Relaxed surfaces of N3Ta2Ti2Au2 (R-3m)

Miller indices refer to the conventional cell with roughly a = 3.0 Å, c = 43.3 Å. A slab's termination, or an adsorbate's site, needn't be the most stable one. Unless it was free, the lattice is the bulk crystal's, which may come from another functional.

A (0001) slab (4 Au, 6 N, 4 Ta and 4 Ti atoms), relaxed in r2SCAN:
18
Lattice="2.9725 0 0 -1.4863 2.5743 0 0 0 42.1054" pbc="T T F"
Au 0 0 7.49
Ti 1.486 0.858 9.638
N 0 0 10.891
Ta 0 1.716 12.232
N 0 0 13.639
Ta 1.486 0.858 15.047
N 0 0 16.388
Ti 0 1.716 17.648
Au 0 0 19.823
Au 0 1.716 22.283
Ti 0 0 24.457
N 0 1.716 25.717
Ta 1.486 0.858 27.059
N 0 1.716 28.466
Ta 0 0 29.874
N 0 1.716 31.215
Ti 1.486 0.858 32.468
Au 0 1.716 34.615
